Relaxed structures from a DFT study of interstitial H near the interface of orthorhombic Hf0.5Zr0.5O2(100) on amorphous SiO2

They can include metastable forms and reference structures, such as a clean host or a free molecule. Learned potentials proposed many of the starting structures, and made any amorphous part.

A periodic cell (HHf25O174Si37Zr25, charge +1), relaxed in r2SCAN:
262
Lattice="11.3069 0 0 0.0483 11.343 0 0 0 25.8547" pbc="T T T"
O 9.688 7.999 0.005
O 11.269 10.262 0.053
O 2.582 10.937 0.069
O 6.734 1.049 0.161
O 2.883 6.002 0.177
O 7.269 8.854 0.236
O 9.313 1.867 0.261
O 0.355 6.8 0.284
O 4.977 7.647 0.262
O 4.854 4.076 0.392
Zr 9.113 4.121 0.938
Hf 1.081 5.007 0.943
Zr 2.382 1.955 1.006
Hf 3.612 9.179 1.097
Zr 11.292 8.586 1.206
Zr 4.655 5.791 1.304
Zr 6.847 10.681 1.284
Hf 5.914 2.756 1.356
Hf 8.226 7.395 1.389
Hf 10.456 0.626 1.455
O 4.221 1.585 1.741
O 8.81 10.749 1.731
O 10.928 3.665 1.804
O 6.606 6.176 1.842
O 1.872 8.457 1.862
O 0.963 1.099 2.433
O 7.696 3.302 2.426
O 2.023 3.448 2.443
O 5.32 10.052 2.393
O 8.907 5.603 2.567
O 9.905 7.924 2.561
O 6.452 1.017 2.741
O 3.219 5.581 2.679
O 4.162 7.888 2.665
O 11.039 10.244 2.682
O 0.699 6.139 2.898
O 7.489 8.684 2.943
O 2.992 10.713 2.925
O 5.293 4.031 2.98
O 9.795 1.618 3.107
Zr 4.57 0.485 3.6
Zr 0.253 2.864 3.635
Zr 7.074 5.111 3.65
Zr 2.421 7.312 3.644
Zr 9.279 9.696 3.734
Hf 7.937 1.813 4.028
Hf 3.45 4.083 4.042
Hf 10.306 6.307 4.018
Hf 5.672 8.582 3.974
Hf 1.267 10.877 3.974
O 3.5 1.987 4.425
O 10.341 4.247 4.501
O 5.836 6.526 4.457
O 1.252 8.798 4.479
O 8.093 11.101 4.507
O 0.518 1.279 5.012
O 5.071 10.337 5.014
O 7.299 3.56 5.058
O 2.759 5.815 5.132
O 9.578 8.093 5.055
O 1.69 3.555 5.229
O 8.485 5.829 5.21
O 6.2 1.298 5.337
O 3.953 8.079 5.255
O 10.73 10.383 5.267
O 9.179 2.019 5.741
O 4.697 4.252 5.712
O 0.208 6.525 5.693
O 6.974 8.809 5.657
O 2.51 11.083 5.668
Zr 2.317 1.801 6.289
Zr 9.111 4.084 6.312
Zr 4.586 6.351 6.3
Zr 0.084 8.633 6.283
Zr 6.86 10.895 6.296
Hf 10.371 0.636 6.615
Hf 8.131 7.426 6.6
Hf 3.663 9.681 6.615
Hf 5.87 2.877 6.674
Hf 1.374 5.135 6.672
O 6.444 6.227 7.099
O 1.94 8.563 7.116
O 4.148 1.735 7.171
O 10.958 3.976 7.153
O 8.691 10.833 7.157
O 0.84 1.125 7.588
O 9.905 7.952 7.638
O 7.638 3.432 7.722
O 3.159 5.657 7.7
O 5.415 10.234 7.655
O 8.789 5.692 7.841
O 11.044 10.221 7.828
O 2.001 3.395 7.937
O 4.291 7.982 7.857
O 6.537 1.161 7.982
O 0.761 6.272 8.334
O 7.521 8.565 8.314
O 9.775 1.752 8.413
O 5.246 3.95 8.421
O 3.069 10.821 8.357
Zr 6.95 5.222 8.928
Zr 2.519 7.439 8.892
Zr 9.225 9.746 8.896
Zr 4.757 0.646 8.975
Zr 0.186 2.89 8.962
Hf 10.22 6.429 9.188
Hf 1.228 10.831 9.151
Hf 5.712 8.71 9.298
Hf 7.943 1.932 9.365
Hf 3.431 4.045 9.363
O 1.214 8.774 9.64
O 5.703 6.614 9.677
O 10.314 4.363 9.814
O 3.534 1.973 9.985
O 8.287 11.281 9.96
O 0.638 1.22 10.111
O 9.614 8.165 10.231
O 2.732 5.834 10.263
O 5.158 10.468 10.261
O 7.309 3.709 10.418
O 8.42 5.987 10.404
O 10.722 10.392 10.367
O 3.902 8.212 10.538
O 6.196 1.462 10.64
O 1.61 3.553 10.632
O 7.035 8.959 10.933
O 11.32 6.556 11.017
O 9.179 2.214 11.143
O 4.668 4.305 11.055
O 2.266 10.842 11.12
Zr 2.189 1.559 11.528
Zr 9.051 4.292 11.508
Zr 4.461 6.414 11.462
Zr 0.152 8.678 11.456
Hf 10.018 0.423 11.681
Zr 6.754 10.969 11.697
Hf 8.252 7.573 11.843
Hf 1.242 5.279 11.867
Hf 5.913 3.054 12.131
O 6.396 6.398 12.156
O 1.852 8.232 12.282
Hf 3.372 9.522 12.319
O 10.878 4.003 12.516
O 0.285 1.492 12.621
O 8.484 11.121 12.595
O 3.019 5.817 12.85
O 9.905 8.201 12.884
O 3.49 0.989 12.968
O 8.791 5.825 13.002
O 10.997 10.343 12.953
O 5.188 10.393 13.105
O 6.101 1.276 13.157
O 7.462 3.826 13.235
O 4.628 7.767 13.185
O 1.907 3.286 13.275
Si 0.292 2.885 13.422
O 7.303 8.317 13.525
O 4.543 3.429 13.59
Si 6.12 7.265 13.574
Si 4.808 0.508 13.802
O 0.806 5.866 13.786
Si 10.35 9.293 14.027
Si 7.824 5.17 14.157
O 2.711 9.874 14.172
Si 2.285 6.131 14.341
Si 3.171 3.515 14.4
O 6.503 6.049 14.62
O 0.319 8.721 14.82
O 11.046 2.7 14.877
O 9.213 9.61 15.13
O 2.894 4.891 15.192
O 2.554 7.453 15.201
Si 1.888 8.936 15.184
O 4.761 0.665 15.427
O 2.862 2.347 15.482
O 8.704 4.973 15.491
O 0.36 0.285 15.951
Si 11.075 1.763 16.195
Si 4.097 1.824 16.384
O 9.528 7.347 16.432
O 9.523 1.573 16.598
O 5.059 3.139 16.555
Si 9.219 8.935 16.622
Si 9.424 5.762 16.724
O 1.797 9.556 16.697
O 10.821 5.005 17.048
Si 0.547 10.49 17.126
O 0.565 2.622 17.311
O 7.505 3.058 17.337
O 7.795 9.128 17.421
O 10.458 9.672 17.39
Si 6.044 3.559 17.77
O 3.657 1.394 17.891
Si 8.716 2.158 17.865
Si 11.105 3.803 18.116
O 8.644 5.565 18.108
O 6.1 5.134 18.169
O 0.841 11.339 18.474
O 8.107 0.916 18.686
O 9.756 3.086 18.707
Si 7.097 8.896 18.896
Si 7.35 5.791 19.009
O 5.567 2.713 19.066
O 5.486 9.06 19.194
O 0.693 4.331 19.328
O 7.315 7.362 19.307
Si 4.243 1.835 19.357
O 1.292 6.913 19.694
O 7.833 9.925 19.904
Si 8.46 0.04 19.99
Si 0.327 10.972 19.957
O 0.593 9.404 20.106
O 10.084 11.255 20.15
O 4.666 0.509 20.154
O 3.304 2.659 20.414
O 7.504 5.038 20.426
Si 1.175 5.441 20.365
O 3.109 8.732 20.42
Si 1.574 8.244 20.58
Si 4.715 8.786 20.615
O 2.637 5.103 20.942
O 1.042 0.526 21.052
O 5.097 4.385 21.192
O 7.938 0.846 21.266
Si 3.592 3.918 21.43
O 5.203 7.427 21.358
Si 4.679 0.142 21.732
Si 6.604 4.606 21.69
O 0.188 5.526 21.654
O 5.09 9.923 21.718
O 1.108 7.937 22.11
O 7.214 3.236 22.268
O 3.252 0.364 22.423
Si 7.218 1.641 22.43
Si 1.687 0.698 22.496
O 5.717 1.057 22.569
O 6.534 5.755 22.836
Si 0.472 6.616 22.823
Si 5.485 6.991 22.892
O 3.429 3.67 23.037
O 1.426 2.163 23.137
O 1.113 10.976 23.579
O 4.123 6.625 23.674
O 10.417 6.784 23.673
O 6.175 8.2 23.75
O 8.08 1.375 23.783
O 1.627 6.179 23.858
Si 2.544 2.859 24.125
Si 2.844 6.911 24.656
O 3.319 1.723 24.973
O 2.71 8.443 25.153
Si 5.885 8.675 25.243
Si 1.066 11.15 25.157
H 3.223 0.016 25.335
Si 7.926 1.889 25.278
Si 10.191 6.457 25.254
O 1.899 3.597 25.482
O 10.692 4.811 25.524
O 7.434 3.391 25.646
O 5.184 10.094 25.623
O 0.613 1.242 25.783
O 8.644 5.904 25.799

A periodic cell (HHf25O174Si37Zr25, charge +2, net moment 1 μB), relaxed in r2SCAN:
262
Lattice="11.3069 0 0 0.0483 11.343 0 0 0 25.8547" pbc="T T T"
O 9.695 7.988 0.008
O 11.194 10.278 0.055
O 6.72 1.079 0.156
O 2.88 5.997 0.15
O 4.939 7.676 0.237
O 9.312 1.876 0.284
O 0.365 6.791 0.321
O 7.26 8.847 0.256
O 2.489 10.953 0.317
O 4.899 4.13 0.392
Zr 9.137 4.117 0.955
Hf 1.119 5.005 0.989
Hf 3.555 9.28 1.046
Zr 2.356 1.819 1.083
Zr 11.289 8.604 1.203
Zr 4.647 5.843 1.295
Zr 6.827 10.698 1.272
Hf 10.444 0.609 1.443
Hf 5.921 2.794 1.362
Hf 8.231 7.396 1.391
O 4.24 1.597 1.741
O 8.791 10.748 1.743
O 10.948 3.666 1.831
O 6.6 6.197 1.852
O 1.865 8.465 1.885
O 7.695 3.321 2.439
O 5.311 10.081 2.399
O 0.928 1.083 2.466
O 2.035 3.375 2.484
O 3.171 5.566 2.635
O 8.903 5.605 2.585
O 9.906 7.927 2.566
O 6.471 1.03 2.746
O 4.159 7.904 2.661
O 11.028 10.239 2.701
O 0.691 6.117 2.915
O 5.285 4.043 3
O 7.483 8.676 2.968
O 2.999 10.759 3.011
O 9.783 1.617 3.119
Zr 4.6 0.506 3.625
Zr 2.427 7.327 3.626
Zr 0.235 2.857 3.655
Zr 7.067 5.12 3.651
Zr 9.261 9.698 3.733
Hf 7.941 1.819 4.031
Hf 3.438 4.082 4.03
Hf 10.299 6.312 4.02
Hf 5.652 8.59 3.965
Hf 1.257 10.868 4.002
O 3.51 1.991 4.465
O 10.33 4.25 4.522
O 5.82 6.534 4.466
O 1.245 8.791 4.503
O 8.086 11.105 4.534
O 0.512 1.274 5.039
O 5.064 10.344 5.044
O 7.294 3.563 5.07
O 2.759 5.814 5.116
O 9.569 8.095 5.066
O 1.68 3.553 5.247
O 8.473 5.836 5.224
O 6.184 1.301 5.348
O 3.938 8.087 5.269
O 10.713 10.381 5.29
O 4.686 4.254 5.724
O 0.195 6.526 5.711
O 6.957 8.816 5.685
O 2.482 11.079 5.722
O 9.176 2.023 5.761
Zr 2.317 1.8 6.299
Zr 9.104 4.091 6.314
Zr 4.581 6.35 6.288
Zr 0.072 8.631 6.286
Zr 6.852 10.896 6.301
Hf 10.367 0.637 6.622
Hf 8.123 7.43 6.598
Hf 3.659 9.681 6.632
Hf 5.861 2.885 6.676
Hf 1.366 5.135 6.658
O 6.438 6.233 7.111
O 1.924 8.578 7.149
O 4.142 1.743 7.216
O 10.95 3.984 7.176
O 8.679 10.844 7.183
O 0.83 1.133 7.614
O 7.628 3.439 7.733
O 3.144 5.663 7.691
O 9.889 7.961 7.655
O 5.416 10.24 7.715
O 8.792 5.696 7.858
O 4.28 7.986 7.878
O 11.033 10.218 7.851
O 6.525 1.166 7.998
O 1.995 3.399 7.951
O 0.752 6.287 8.339
O 7.512 8.565 8.342
O 9.768 1.764 8.436
O 5.247 3.975 8.429
O 3.07 10.832 8.378
Zr 6.949 5.235 8.924
Zr 2.497 7.43 8.879
Zr 9.207 9.752 8.895
Zr 4.747 0.645 8.993
Zr 0.178 2.904 8.966
Hf 1.222 10.858 9.145
Hf 10.221 6.443 9.199
Hf 5.705 8.716 9.308
Hf 7.933 1.94 9.359
Hf 3.433 4.05 9.351
O 5.703 6.642 9.69
O 1.239 8.793 9.709
O 10.353 4.401 9.862
O 3.542 1.984 10.004
O 8.266 11.281 9.983
O 0.615 1.234 10.137
O 2.738 5.827 10.255
O 9.625 8.178 10.255
O 7.306 3.715 10.421
O 8.427 5.995 10.412
O 10.708 10.407 10.382
O 5.048 10.455 10.386
O 6.192 1.454 10.647
O 1.615 3.545 10.639
O 3.867 8.211 10.555
O 7.022 8.983 10.946
O 0.093 6.632 11.032
O 4.674 4.313 11.061
O 2.266 10.887 11.073
O 9.168 2.222 11.154
Zr 2.183 1.582 11.53
Zr 9.039 4.298 11.523
Zr 4.47 6.403 11.467
Zr 0.112 8.74 11.456
Hf 10.029 0.457 11.693
Zr 6.796 10.989 11.716
Hf 8.235 7.573 11.844
Hf 1.224 5.255 11.851
Hf 5.919 3.059 12.121
Hf 3.551 9.647 12.12
O 6.405 6.388 12.161
O 1.934 8.408 12.386
O 10.871 3.997 12.526
O 8.508 11.14 12.629
O 0.281 1.49 12.651
O 2.988 5.843 12.819
O 3.5 0.894 12.946
O 9.884 8.216 12.875
O 8.794 5.83 13.009
O 10.999 10.335 12.965
O 6.117 1.284 13.161
O 7.458 3.834 13.238
O 4.641 7.773 13.161
O 5.232 10.383 13.17
O 1.901 3.273 13.28
Si 0.281 2.888 13.445
O 7.307 8.312 13.531
O 4.52 3.385 13.57
Si 6.121 7.264 13.579
Si 4.834 0.519 13.816
O 0.797 5.864 13.775
Si 10.316 9.294 14.034
O 2.574 9.803 13.975
Si 7.824 5.176 14.167
Si 2.277 6.12 14.324
Si 3.165 3.499 14.402
O 6.496 6.048 14.625
O 0.273 8.665 14.811
O 11.032 2.72 14.898
Si 1.839 8.891 15.124
O 2.907 4.89 15.169
O 2.556 7.446 15.178
O 9.204 9.625 15.15
O 4.751 0.674 15.435
O 2.848 2.339 15.486
O 8.704 4.983 15.498
O 0.358 0.308 15.959
Si 11.052 1.775 16.212
Si 4.086 1.833 16.398
O 9.531 7.356 16.443
O 9.501 1.573 16.608
O 5.034 3.157 16.558
Si 9.241 8.945 16.645
O 1.841 9.605 16.587
Si 9.419 5.771 16.736
O 10.813 5.009 17.059
Si 0.59 10.505 17.114
O 0.543 2.619 17.335
O 7.481 3.066 17.328
O 10.515 9.666 17.378
O 7.831 9.155 17.455
Si 6.027 3.579 17.771
O 3.647 1.394 17.898
Si 8.687 2.167 17.869
Si 11.081 3.807 18.131
O 8.631 5.575 18.114
O 6.089 5.152 18.174
O 0.936 11.297 18.484
O 8.073 0.931 18.697
O 9.725 3.098 18.71
Si 7.12 8.917 18.925
Si 7.34 5.806 19.019
O 5.548 2.731 19.065
O 5.506 9.093 19.208
O 0.674 4.324 19.34
O 7.318 7.377 19.32
Si 4.228 1.851 19.362
O 1.255 6.92 19.675
O 7.872 9.939 19.932
Si 8.488 0.064 19.99
Si 0.359 10.96 19.958
O 0.549 9.384 20.113
O 10.125 11.328 20.08
O 4.655 0.533 20.172
O 3.276 2.676 20.406
O 7.489 5.047 20.432
Si 1.16 5.452 20.354
O 3.095 8.731 20.391
Si 1.558 8.239 20.573
Si 4.702 8.791 20.606
O 2.644 5.143 20.893
O 1.088 0.442 21.107
O 5.09 4.371 21.203
O 7.991 0.861 21.282
O 5.199 7.437 21.348
Si 3.571 3.949 21.399
Si 4.696 0.15 21.74
Si 6.596 4.612 21.7
O 0.193 5.517 21.658
O 5.053 9.925 21.722
O 1.116 7.926 22.107
O 7.21 3.242 22.276
Si 7.253 1.649 22.439
O 3.305 0.43 22.501
Si 1.705 0.638 22.562
O 5.756 1.036 22.586
O 6.509 5.761 22.843
Si 0.47 6.611 22.825
Si 5.478 7.013 22.889
O 3.356 3.725 23.009
O 1.419 2.112 23.191
O 4.101 6.676 23.657
O 10.423 6.769 23.688
O 6.183 8.212 23.748
O 1.208 10.92 23.669
O 8.105 1.394 23.797
O 1.624 6.172 23.86
Si 2.505 2.914 24.103
H 3.914 1.077 24.456
Si 2.828 6.935 24.652
O 3.466 1.804 24.908
O 2.654 8.466 25.157
Si 5.884 8.686 25.242
Si 7.931 1.909 25.289
Si 10.218 6.442 25.274
Si 1.132 11.097 25.261
O 1.965 3.51 25.539
O 10.734 4.796 25.546
O 5.21 10.122 25.605
O 7.451 3.412 25.657
O 0.62 1.233 25.787
O 8.674 5.889 25.822

A periodic cell (HHf25O174Si37Zr25, charge -1), relaxed in r2SCAN:
262
Lattice="11.3069 0 0 0.0483 11.343 0 0 0 25.8547" pbc="T T T"
O 9.714 8.022 -0.002
O 11.105 10.305 0.026
O 6.593 1.237 0.107
O 2.883 6.036 0.133
O 4.932 7.686 0.233
O 9.225 1.873 0.295
O 4.977 4.279 0.328
O 0.372 6.804 0.314
O 7.253 8.876 0.323
O 2.358 10.949 0.334
Zr 9.125 4.154 0.923
Zr 2.361 1.844 0.984
Hf 1.133 5.019 1.018
Hf 3.575 9.417 1.068
Zr 11.328 8.633 1.179
Zr 6.672 10.811 1.183
Hf 5.877 2.916 1.349
Zr 4.64 5.924 1.331
H 4.58 0.089 1.391
Hf 10.377 0.608 1.44
Hf 8.259 7.43 1.411
O 10.89 3.68 1.814
O 6.621 6.243 1.848
O 8.675 10.769 1.753
O 1.896 8.457 1.857
O 4.096 2.126 2.001
O 7.664 3.361 2.411
O 0.901 1.06 2.453
O 1.893 3.406 2.501
O 5.516 9.886 2.515
O 3.086 5.517 2.564
O 8.931 5.625 2.573
O 9.971 7.938 2.551
O 6.428 1.077 2.693
O 4.167 7.852 2.682
O 10.982 10.248 2.674
O 0.679 6.14 2.921
O 2.978 10.649 2.945
O 5.302 4.218 2.989
O 9.743 1.627 3.113
O 7.59 8.454 3.14
Zr 4.55 0.443 3.411
Zr 0.197 2.847 3.628
Zr 7.1 5.169 3.628
Zr 2.422 7.305 3.603
Zr 9.215 9.686 3.71
Hf 3.427 3.981 3.928
Hf 7.898 1.826 4.009
Hf 10.303 6.337 4.017
Hf 5.683 8.544 4.03
Hf 1.21 10.872 3.975
O 3.479 1.89 4.473
O 10.331 4.269 4.524
O 5.826 6.501 4.517
O 1.227 8.78 4.468
O 8.058 11.107 4.516
O 0.486 1.267 5.027
O 7.297 3.59 5.047
O 5.035 10.371 5.033
O 2.777 5.766 5.065
O 9.586 8.101 5.083
O 1.685 3.522 5.241
O 8.484 5.851 5.229
O 3.938 8.062 5.282
O 10.709 10.385 5.259
O 6.229 1.332 5.356
O 9.165 2.028 5.744
O 4.651 4.198 5.699
O 0.215 6.525 5.711
O 6.951 8.827 5.732
O 2.416 11.03 5.712
Zr 2.327 1.77 6.264
Zr 9.102 4.089 6.293
Zr 4.57 6.298 6.263
Zr 0.082 8.637 6.261
Zr 6.829 10.918 6.283
Hf 10.358 0.637 6.598
Hf 1.375 5.112 6.626
Hf 8.129 7.431 6.601
Hf 3.661 9.679 6.598
Hf 5.854 2.886 6.657
O 6.43 6.221 7.116
O 1.93 8.549 7.124
O 4.147 1.726 7.197
O 10.952 3.972 7.159
O 8.671 10.836 7.171
O 0.815 1.13 7.598
O 7.622 3.439 7.729
O 3.135 5.65 7.683
O 9.9 7.959 7.652
O 5.406 10.236 7.68
O 8.786 5.694 7.85
O 11.035 10.22 7.822
O 1.998 3.386 7.95
O 4.279 7.981 7.877
O 6.528 1.161 8.004
O 0.754 6.255 8.341
O 9.759 1.758 8.427
O 5.233 3.969 8.431
O 7.521 8.551 8.359
O 3.061 10.826 8.372
Zr 0.179 2.892 8.944
Zr 6.942 5.232 8.914
Zr 2.5 7.434 8.866
Zr 9.216 9.75 8.883
Zr 4.743 0.643 8.972
Hf 1.213 10.842 9.131
Hf 10.219 6.436 9.178
Hf 3.418 4.048 9.349
Hf 5.695 8.715 9.293
Hf 7.93 1.942 9.355
O 1.212 8.781 9.647
O 5.694 6.618 9.697
O 10.307 4.368 9.822
O 3.531 1.979 10.001
O 8.288 11.29 9.987
O 0.634 1.224 10.116
O 9.612 8.172 10.244
O 2.733 5.834 10.264
O 5.148 10.47 10.28
O 7.298 3.717 10.428
O 8.413 5.997 10.409
O 10.715 10.4 10.362
O 1.599 3.559 10.643
O 3.892 8.216 10.565
O 6.189 1.468 10.659
O 11.321 6.567 11.02
O 7.02 8.966 10.962
O 4.656 4.303 11.071
O 2.263 10.848 11.131
O 9.167 2.226 11.155
Zr 0.146 8.69 11.444
Zr 2.18 1.565 11.521
Zr 9.047 4.3 11.496
Zr 4.463 6.415 11.459
Hf 9.995 0.432 11.668
Zr 6.747 10.975 11.7
Hf 8.247 7.58 11.838
Hf 1.239 5.286 11.857
Hf 5.909 3.059 12.124
O 6.398 6.394 12.169
O 1.835 8.25 12.307
Hf 3.366 9.523 12.304
O 10.872 4.018 12.52
O 0.268 1.502 12.624
O 8.476 11.132 12.613
O 3.007 5.832 12.852
O 9.902 8.207 12.891
O 10.99 10.357 12.95
O 3.474 1.011 12.985
O 8.793 5.831 13.006
O 5.17 10.402 13.113
O 6.087 1.286 13.174
O 7.458 3.827 13.248
O 4.628 7.761 13.203
O 1.901 3.296 13.284
Si 0.286 2.897 13.416
O 7.306 8.312 13.545
O 4.545 3.444 13.609
Si 6.122 7.262 13.581
Si 4.791 0.517 13.804
O 0.794 5.877 13.788
Si 10.346 9.308 14.019
Si 7.825 5.173 14.155
O 2.714 9.885 14.183
Si 2.272 6.149 14.337
Si 3.167 3.532 14.401
O 6.507 6.048 14.634
O 0.308 8.752 14.839
O 11.047 2.723 14.878
O 9.209 9.624 15.13
O 2.886 4.91 15.193
O 2.53 7.466 15.216
Si 1.881 8.959 15.19
O 4.74 0.665 15.436
O 2.86 2.374 15.5
O 8.711 4.983 15.494
O 0.372 0.313 15.96
Si 11.09 1.793 16.195
Si 4.088 1.827 16.393
O 9.518 7.363 16.463
O 9.542 1.597 16.614
O 5.075 3.122 16.576
Si 9.22 8.958 16.62
Si 9.421 5.772 16.729
O 1.789 9.583 16.712
O 10.826 5.033 17.065
Si 0.543 10.524 17.143
O 0.581 2.658 17.306
O 7.515 3.033 17.389
O 7.791 9.163 17.412
O 10.451 9.704 17.394
Si 6.048 3.529 17.801
O 3.641 1.401 17.903
Si 8.75 2.156 17.9
Si 11.124 3.829 18.126
O 8.635 5.541 18.106
O 6.093 5.107 18.19
O 0.755 0.062 18.485
O 8.188 0.898 18.725
O 9.786 3.1 18.728
Si 7.107 8.904 18.887
Si 7.345 5.784 19.01
O 5.567 2.674 19.088
O 5.504 9.073 19.208
O 0.716 4.35 19.335
O 7.32 7.361 19.256
Si 4.227 1.815 19.38
O 1.361 6.909 19.699
O 7.867 9.899 19.907
Si 8.505 0.007 20.03
O 0.704 9.416 20
Si 0.371 10.978 19.985
O 4.627 0.474 20.161
O 10.12 11.186 20.23
O 3.304 2.646 20.442
O 7.5 5.069 20.441
Si 1.205 5.448 20.387
O 3.168 8.701 20.49
Si 1.617 8.249 20.582
Si 4.774 8.784 20.653
O 2.655 5.085 20.969
O 1.071 0.494 21.113
O 5.108 4.348 21.196
O 7.954 0.801 21.296
O 5.313 7.434 21.369
Si 3.602 3.899 21.472
Si 6.61 4.594 21.702
O 0.2 5.559 21.653
O 5.159 9.93 21.74
Si 4.682 0.135 21.752
O 1.039 7.996 22.076
O 7.265 3.224 22.221
Si 7.231 1.636 22.435
O 3.267 0.319 22.453
O 5.712 1.1 22.535
Si 1.708 0.666 22.581
Si 0.465 6.662 22.827
O 6.52 5.71 22.868
Si 5.528 6.994 22.923
O 3.45 3.679 23.078
O 1.479 2.156 23.172
O 4.117 6.731 23.641
O 10.418 6.796 23.682
O 1.126 10.968 23.656
O 8.061 1.381 23.799
O 1.653 6.266 23.822
O 6.287 8.148 23.787
Si 2.574 2.865 24.188
Si 2.849 6.998 24.666
O 3.356 1.743 25.033
O 2.671 8.529 25.151
Si 1.038 11.15 25.249
Si 7.872 1.976 25.27
Si 10.219 6.471 25.28
Si 5.924 8.649 25.264
O 1.907 3.587 25.539
O 10.715 4.827 25.53
O 5.228 10.089 25.521
O 7.485 3.51 25.567
O 0.509 1.274 25.776
O 8.666 5.942 25.814
